Relaxed structures: CdSe/Cd0.125Mg0.875Se0.6875Te0.3125 on Zn0.125Cd0.875Se(001)

Each layer is strained to the substrate's lattice, and an alloy is one quasirandom cell.

Bulk Cd0.125Mg0.875Se0.6875Te0.3125, strained in its (001) plane (2 Cd, 14 Mg, 11 Se and 5 Te atoms), relaxed in r2SCAN+rVV10:
32
Lattice="8.5659 0 0 0 8.5659 0 0 0 12.3566" pbc="T T T"
Mg 4.284 0 0.799
Mg 4.279 4.282 0.801
Cd 8.556 0.083 0.922
Mg 0.001 4.166 0.969
Se 2.192 4.288 2.324
Se 6.373 4.291 2.308
Se 2.233 8.56 2.381
Se 6.325 8.552 2.368
Mg 6.287 2.16 3.727
Mg 2.278 2.168 3.769
Mg 2.165 6.397 3.832
Mg 6.4 6.399 3.806
Se 4.301 2.179 5.326
Te 8.55 2.173 5.285
Se 4.3 6.386 5.314
Se 8.549 6.388 5.272
Mg 4.282 0.002 6.698
Mg 4.394 4.281 6.834
Mg 0.001 8.45 6.807
Mg 8.454 4.396 6.926
Te 2.176 0.023 8.477
Te 6.39 0.065 8.465
Se 6.391 4.219 8.461
Te 2.173 4.262 8.473
Cd 6.332 6.349 10.047
Mg 2.301 6.423 10.133
Mg 2.128 2.148 10.246
Mg 6.398 2.259 10.165
Se 4.289 2.15 11.688
Se 8.53 2.207 11.665
Te 0.032 6.366 11.684
Se 4.276 6.416 11.734

A superlattice of the two layers (27 Cd, 21 Mg, 42 Se and 6 Te atoms), relaxed in r2SCAN:
96
Lattice="8.5659 0 0 0 8.5659 0 0 0 37.107" pbc="T T T"
Cd 4.279 4.311 0.671
Cd 0.001 4.372 0.711
Cd 0 8.478 0.714
Cd 4.281 8.538 0.663
Se 2.153 4.306 2.26
Se 6.411 4.306 2.256
Se 2.156 8.541 2.256
Se 6.408 8.541 2.255
Cd 2.14 2.14 3.799
Cd 6.423 2.14 3.796
Cd 2.155 6.425 3.848
Cd 6.409 6.424 3.846
Se 4.282 2.141 5.37
Se 8.564 2.141 5.366
Se 4.283 6.425 5.419
Se 8.565 6.425 5.391
Cd 0 0.007 6.945
Cd -0.001 4.276 6.944
Cd 4.282 0.014 6.957
Cd 4.282 4.269 6.957
Se 2.137 0.004 8.515
Se 6.428 0.004 8.514
Se 2.137 4.279 8.516
Se 6.427 4.279 8.515
Cd 2.14 2.141 10.083
Cd 6.425 2.141 10.082
Cd 2.139 6.425 10.078
Cd 6.426 6.425 10.076
Se 4.283 2.138 11.644
Se 8.565 2.14 11.646
Se 4.283 6.428 11.64
Se 8.565 6.425 11.647
Cd 4.284 -0.001 13.213
Cd 8.565 0.002 13.212
Cd 4.285 4.284 13.201
Cd 8.564 4.28 13.209
Se 2.14 0.003 14.777
Se 6.426 0.003 14.781
Se 2.145 4.279 14.765
Se 6.421 4.279 14.771
Cd 2.153 2.145 16.34
Cd 6.413 2.144 16.347
Cd 2.129 6.42 16.33
Cd 6.437 6.421 16.337
Se 4.279 2.134 17.941
Se 0.003 2.19 17.905
Se 0.003 6.375 17.904
Se 4.28 6.426 17.885
Mg 4.281 4.308 19.327
Mg 4.271 8.534 19.34
Cd 0.01 0 19.413
Mg 0.003 4.28 19.4
Se 2.167 4.314 20.808
Se 6.4 4.313 20.8
Se 2.221 8.525 20.905
Se 6.343 8.527 20.864
Mg 2.253 2.17 22.236
Mg 6.316 2.153 22.207
Mg 6.41 6.403 22.331
Mg 2.155 6.383 22.366
Se 4.298 2.174 23.782
Te 8.555 2.17 23.796
Se 4.301 6.385 23.829
Se 8.548 6.383 23.804
Mg 4.277 0.016 25.2
Mg 4.383 4.258 25.325
Mg 0.01 8.448 25.326
Mg 8.458 4.387 25.449
Te 2.183 0.028 27
Te 6.387 0.075 26.968
Se 6.38 4.218 26.957
Te 2.179 4.264 26.99
Cd 6.326 6.352 28.552
Mg 6.407 2.269 28.671
Mg 2.301 6.423 28.659
Mg 2.142 2.157 28.773
Se 4.304 2.165 30.206
Se 8.532 2.215 30.174
Te 0.024 6.353 30.202
Se 4.277 6.411 30.256
Mg 4.299 0.007 31.66
Mg 4.28 4.284 31.7
Cd 8.545 0.084 31.783
Mg 8.561 4.155 31.857
Se 2.237 0 33.219
Se 2.186 4.281 33.217
Se 6.373 4.286 33.219
Se 6.322 8.561 33.251
Mg 2.293 2.141 34.638
Mg 6.269 2.149 34.644
Mg 2.152 6.425 34.695
Mg 6.41 6.417 34.709
Se 0.002 6.426 36.129
Te 0 2.139 36.154
Se 4.279 2.145 36.234
Se 4.277 6.421 36.161
